Relaxed point defects in Zr2TiC2 (C2/m)

Each is one defect in a periodic cell, named by the atoms that it adds and removes. Nearby atoms may have rearranged, and its site needn't be the most stable one. Unless it was free, the lattice is the bulk crystal's, which may come from another functional.

One interstitial Cl atom (C32ClTi16Zr32), relaxed in r2SCAN with the lattice free:
81
Lattice="-10.4206 0.0006 -0.0108 -18.3732 -9.413 -5.9946 18.3742 -9.4283 6.0158" pbc="T T T"
C -27.23 -9.373 -5.515
Zr -22.049 -9.375 -5.532
Zr -18.819 -9.207 -4.571
Cl -19.016 -11.697 -4.48
C -13.779 -9.371 -4.455
Ti -15.731 -9.385 -3.627
Ti -20.949 -7.026 -3.641
Ti -21.18 -11.72 -3.54
C -18.121 -14.084 -2.526
Ti -13.085 -14.068 -2.467
Ti -13.037 -9.418 -2.475
Ti -7.839 -6.995 -2.465
Ti -13.076 -4.69 -2.467
Ti -7.791 -11.974 -2.293
C -9.812 -7.022 -1.652
C -15 -14.089 -1.6
C -9.787 -11.742 -1.621
C -15.028 -9.396 -1.64
Zr -9.958 -9.386 -1.559
C -15.037 -4.675 -1.634
Zr -9.995 -4.674 -1.602
Zr -9.887 -14.093 -1.548
Zr -4.742 -11.73 -1.502
Zr -4.769 -7.038 -1.544
Zr -12.053 -2.302 -0.788
C -12.013 -4.67 -0.655
Zr -11.95 -16.414 -0.585
C -6.756 -16.444 -0.559
C -11.985 -14.085 -0.597
Zr -11.946 -11.745 -0.563
C -11.979 -9.39 -0.607
Zr -6.746 -9.388 -0.554
Zr -11.97 -7.049 -0.605
C -6.785 -7.031 -0.598
C -6.784 -2.313 -0.625
Zr -6.729 -14.11 -0.487
C -6.756 -11.744 -0.522
Zr -6.751 -4.679 -0.546
Zr -8.784 -2.303 0.343
Zr -8.876 -7.038 0.426
Zr -8.859 -16.437 0.473
C -3.637 -16.442 0.522
Zr -3.656 -14.091 0.502
C -3.639 -11.733 0.523
Zr 1.542 -11.727 0.528
C -8.852 -9.379 0.498
Zr -3.671 -9.372 0.474
C -3.653 -7.025 0.501
C -8.879 -4.662 0.466
Zr -3.687 -4.673 0.465
C -3.659 -2.315 0.491
C 1.572 -14.092 0.562
Zr -0.455 -14.086 1.447
Zr -0.479 -4.803 1.386
Zr -5.69 -2.319 1.437
Zr -5.647 -16.46 1.486
C -0.593 -16.408 1.538
Zr -5.637 -11.728 1.506
C -0.604 -11.729 1.541
Zr -0.446 -9.37 1.452
C -0.613 -7.055 1.516
Zr -5.672 -7.018 1.457
C 4.62 -14.095 1.616
C 4.596 -9.374 1.553
C 4.566 -4.673 1.558
Ti -2.575 -7.042 2.35
Ti 2.616 -14.103 2.417
Ti -2.559 -11.712 2.356
Ti 2.631 -9.366 2.382
Ti 2.498 -4.665 2.452
Ti 10.537 -11.73 3.513
Ti 5.316 -9.346 3.529
Ti 10.556 -6.834 3.539
C 8.561 -11.744 4.348
C 8.593 -7.025 4.344
Zr 3.176 -11.733 4.442
C 3.343 -9.37 4.363
Zr 8.411 -9.369 4.433
Zr 13.635 -7.035 4.482
C 6.397 -9.367 5.394
Zr 11.638 -9.367 5.433
